Relaxed structures from a DFT study of NH2NH adsorbed on Rh(111) precovered with 7.9 NH per nm²

They can include metastable forms and reference structures, such as a clean host or a free molecule. Learned potentials proposed many of the starting structures, and made any amorphous part.

A slab (H11N10Rh64), relaxed in rev-vdW-DF2 with the first 32 atoms held:
85
Lattice="10.7803 0 0 -5.3901 9.336 0 0 0 22.5" pbc="T T F"
Rh 0 1.556 6
Rh 2.695 1.556 6
Rh 5.39 1.556 6
Rh 8.085 1.556 6
Rh -1.347 3.89 6
Rh 1.347 3.89 6
Rh 4.043 3.89 6
Rh 6.738 3.89 6
Rh -2.695 6.224 6
Rh 0 6.224 6
Rh 2.695 6.224 6
Rh 5.39 6.224 6
Rh -4.043 8.558 6
Rh -1.348 8.558 6
Rh 1.348 8.558 6
Rh 4.043 8.558 6
Rh 1.347 0.778 8.2
Rh 4.043 0.778 8.2
Rh 6.738 0.778 8.2
Rh 9.433 0.778 8.2
Rh 0 3.112 8.2
Rh 2.695 3.112 8.2
Rh 5.39 3.112 8.2
Rh 8.085 3.112 8.2
Rh -1.347 5.446 8.2
Rh 1.347 5.446 8.2
Rh 4.043 5.446 8.2
Rh 6.738 5.446 8.2
Rh -2.695 7.78 8.2
Rh 0 7.78 8.2
Rh 2.695 7.78 8.2
Rh 5.39 7.78 8.2
Rh 5.383 0.006 10.347
Rh 5.381 4.675 10.323
Rh 8.085 4.661 10.346
Rh -1.345 2.338 10.395
Rh 1.348 2.334 10.364
Rh 4.024 2.318 10.409
Rh 6.75 2.329 10.368
Rh 0.002 4.67 10.394
Rh 2.71 4.668 10.38
Rh -1.341 6.992 10.385
Rh 1.361 7.011 10.371
Rh 4.044 7.007 10.385
Rh 6.732 6.986 10.419
Rh -5.378 9.331 10.385
Rh -2.697 9.332 10.357
Rh 2.697 9.325 10.394
Rh 6.751 3.905 12.528
Rh 0.009 1.617 12.648
Rh 5.383 1.599 12.555
Rh 1.378 3.904 12.617
Rh 4.101 3.87 12.571
Rh -1.398 3.96 12.631
Rh -2.682 6.184 12.575
Rh -4.019 8.536 12.573
Rh 2.729 1.578 12.736
Rh 8.091 1.634 12.72
Rh 0.024 6.218 12.655
Rh 2.729 6.264 12.705
Rh -1.384 8.556 12.656
Rh 1.326 8.623 12.737
Rh 4.069 8.594 12.691
Rh 5.42 6.234 12.764
N 9.486 0.835 13.889
N 6.653 0.93 13.877
N 1.334 2.413 13.877
N 5.456 4.559 13.865
N 1.374 5.405 13.865
N 4.052 7.075 13.928
N -0.069 7.771 13.874
N -2.739 9.279 13.879
N -1.699 4.396 14.637
N -2.394 5.671 14.614
H 9.496 0.835 14.918
H 6.616 0.899 14.904
H 1.281 2.457 14.904
H 8.345 3.711 14.875
H 5.344 4.467 14.885
H 1.286 5.362 14.889
H -0.03 7.805 14.904
H -2.746 9.284 14.908
H -1.795 6.382 15.044
H 4.029 7.074 14.956
H 7.47 5.642 15.079

A slab (H11N10Rh64), relaxed in rev-vdW-DF2 with the first 32 atoms held:
85
Lattice="10.7803 0 0 -5.3901 9.336 0 0 0 22.5" pbc="T T F"
Rh 0 1.556 6
Rh 2.695 1.556 6
Rh 5.39 1.556 6
Rh 8.085 1.556 6
Rh -1.347 3.89 6
Rh 1.347 3.89 6
Rh 4.043 3.89 6
Rh 6.738 3.89 6
Rh -2.695 6.224 6
Rh 0 6.224 6
Rh 2.695 6.224 6
Rh 5.39 6.224 6
Rh -4.043 8.558 6
Rh -1.348 8.558 6
Rh 1.348 8.558 6
Rh 4.043 8.558 6
Rh 1.347 0.778 8.2
Rh 4.043 0.778 8.2
Rh 6.738 0.778 8.2
Rh 9.433 0.778 8.2
Rh 0 3.112 8.2
Rh 2.695 3.112 8.2
Rh 5.39 3.112 8.2
Rh 8.085 3.112 8.2
Rh -1.347 5.446 8.2
Rh 1.347 5.446 8.2
Rh 4.043 5.446 8.2
Rh 6.738 5.446 8.2
Rh -2.695 7.78 8.2
Rh 0 7.78 8.2
Rh 2.695 7.78 8.2
Rh 5.39 7.78 8.2
Rh 0 0.005 10.338
Rh 4.054 2.327 10.342
Rh -2.689 4.674 10.35
Rh 5.388 4.668 10.347
Rh 2.697 0.007 10.365
Rh 8.097 0.004 10.392
Rh 1.373 2.329 10.408
Rh 6.748 2.328 10.414
Rh 9.426 2.321 10.371
Rh 0.004 4.672 10.357
Rh 2.702 4.679 10.358
Rh -4.037 7.023 10.41
Rh -1.346 6.996 10.381
Rh 1.355 7.01 10.393
Rh 4.052 7.005 10.377
Rh -0.015 9.329 10.375
Rh -0.007 1.628 12.541
Rh -1.347 3.86 12.55
Rh 4.05 3.899 12.509
Rh 6.744 3.942 12.523
Rh 1.337 8.617 12.545
Rh 1.318 3.895 12.572
Rh 5.397 1.599 12.746
Rh 2.694 1.655 12.721
Rh -2.687 6.205 12.737
Rh 0.032 6.236 12.681
Rh 2.678 6.212 12.666
Rh 5.394 6.208 12.705
Rh -1.363 8.549 12.666
Rh -4.078 8.621 12.709
Rh 4.025 8.556 12.66
Rh 8.11 1.646 12.883
N -0.099 0.171 13.829
N 2.704 0.057 13.861
N 6.7 0.67 13.899
N 4.061 2.527 13.891
N 1.353 5.365 13.895
N 6.728 5.358 13.919
N -1.296 6.991 13.902
N 4 6.991 13.881
N -1.42 3.544 14.616
N 8.537 2.387 14.813
H 2.712 0.043 14.89
H 10.65 0.204 14.857
H 6.739 0.612 14.926
H 4.03 2.572 14.919
H -0.455 3.328 14.892
H 1.391 5.411 14.921
H 6.65 5.361 14.946
H 4 7.024 14.91
H -1.278 7.07 14.929
H 7.614 2.786 15.05
H -1.767 4.383 15.099

A slab (H11N10Rh64), relaxed in rev-vdW-DF2 with the first 32 atoms held:
85
Lattice="10.7803 0 0 -5.3901 9.336 0 0 0 22.5" pbc="T T F"
Rh 0 1.556 6
Rh 2.695 1.556 6
Rh 5.39 1.556 6
Rh 8.085 1.556 6
Rh -1.347 3.89 6
Rh 1.347 3.89 6
Rh 4.043 3.89 6
Rh 6.738 3.89 6
Rh -2.695 6.224 6
Rh 0 6.224 6
Rh 2.695 6.224 6
Rh 5.39 6.224 6
Rh -4.043 8.558 6
Rh -1.348 8.558 6
Rh 1.348 8.558 6
Rh 4.043 8.558 6
Rh 1.347 0.778 8.2
Rh 4.043 0.778 8.2
Rh 6.738 0.778 8.2
Rh 9.433 0.778 8.2
Rh 0 3.112 8.2
Rh 2.695 3.112 8.2
Rh 5.39 3.112 8.2
Rh 8.085 3.112 8.2
Rh -1.347 5.446 8.2
Rh 1.347 5.446 8.2
Rh 4.043 5.446 8.2
Rh 6.738 5.446 8.2
Rh -2.695 7.78 8.2
Rh 0 7.78 8.2
Rh 2.695 7.78 8.2
Rh 5.39 7.78 8.2
Rh 2.68 0.002 10.329
Rh 5.39 4.681 10.346
Rh 0 0.007 10.384
Rh 5.387 0.002 10.36
Rh 1.351 2.325 10.382
Rh 6.752 2.333 10.362
Rh 9.427 2.343 10.391
Rh 4.039 2.357 10.405
Rh -2.683 4.663 10.382
Rh 0.002 4.669 10.4
Rh 2.699 4.67 10.361
Rh -4.045 7.007 10.39
Rh -1.348 7.003 10.355
Rh 1.351 7.008 10.354
Rh 4.029 7 10.414
Rh 2.7 9.325 10.397
Rh 5.37 1.565 12.541
Rh 6.743 3.898 12.51
Rh -0.028 6.271 12.542
Rh 2.728 1.526 12.573
Rh 1.385 3.871 12.612
Rh -2.639 6.209 12.556
Rh -1.384 8.558 12.555
Rh -0.013 1.589 12.684
Rh 8.029 1.598 12.725
Rh 4.069 3.847 12.681
Rh 2.64 6.244 12.738
Rh 5.403 6.197 12.673
Rh 4.066 8.522 12.705
Rh -4.006 8.576 12.745
Rh 1.315 8.589 12.714
Rh -1.432 3.966 12.858
N 0.064 3.17 13.847
N 2.806 0.048 13.892
N 9.41 0.78 13.862
N 6.591 0.851 13.892
N 2.694 4.606 13.868
N 5.504 4.595 13.867
N 1.204 7.017 13.892
N 5.431 7.718 13.911
N -2.503 5.903 14.629
N -1.997 4.569 14.814
H 2.872 0.116 14.915
H 9.431 0.791 14.89
H 6.579 0.856 14.92
H 0.034 3.23 14.875
H 7.933 3.996 14.935
H 2.653 4.573 14.896
H 5.423 4.568 14.895
H 1.197 6.969 14.92
H 5.372 7.746 14.938
H -1.817 6.576 14.988
H -3.422 6.054 15.064
